Relaxed surfaces of TlSbO3 (R-3)

Miller indices refer to the conventional cell with roughly a = 5.3 Å, c = 21.7 Å. A slab's termination, or an adsorbate's site, needn't be the most stable one. Unless it was free, the lattice is the bulk crystal's, which may come from another functional.

A (0001) slab (12 O, 4 Sb and 4 Tl atoms), relaxed in r2SCAN+rVV10:
20
Lattice="5.3955 0 0 -2.6978 4.6727 0 0 0 26.8488" pbc="T T F"
Tl 0 0 7.392
O 2.064 0.001 8.873
O 4.363 1.787 8.873
O 1.666 2.885 8.873
Sb 2.698 1.558 9.975
Sb 0 3.115 9.971
O 1.037 1.798 11.077
O -1.66 2.875 11.077
O 0.622 4.672 11.077
Tl 0 0 12.563
Tl 0 3.115 14.286
O 1.66 0.24 15.772
O 4.358 1.317 15.772
O 2.075 3.116 15.772
Sb 0 0 16.878
Sb 2.698 1.558 16.874
O 3.729 0.23 17.975
O 1.032 1.328 17.975
O 3.332 3.115 17.975
Tl 0 3.115 19.456

A (0001) slab (18 O, 6 Sb and 6 Tl atoms), relaxed in r2SCAN+rVV10 with the first 12 atoms held:
30
Lattice="5.3955 0 0 -2.6978 4.6727 0 0 0 34.0227" pbc="T T F"
Tl 0 0 12.475
Tl 0 3.115 14.374
O 1.663 0.232 15.883
O 4.363 1.325 15.883
O 2.067 3.116 15.883
Sb 0 0 17.016
Sb 2.698 1.558 17.007
O 3.73 0.233 18.139
O 1.034 1.326 18.139
O 3.329 3.114 18.139
Tl 0 3.115 19.649
Tl 2.698 1.558 21.548
Tl 0 0 7.318
O 2.064 0.001 8.799
O 4.363 1.787 8.799
O 1.666 2.885 8.799
Sb 2.698 1.558 9.901
Sb 0 3.115 9.896
O 1.037 1.797 11.001
O -1.66 2.876 11.001
O 0.623 4.672 11.001
O -0.623 1.558 23.022
O 1.66 3.354 23.022
O -1.037 4.433 23.022
Sb 0 0 24.122
Sb 0 3.115 24.127
O 0.634 1.557 25.224
O -1.666 3.346 25.224
O 1.033 4.443 25.224
Tl 2.698 1.558 26.705
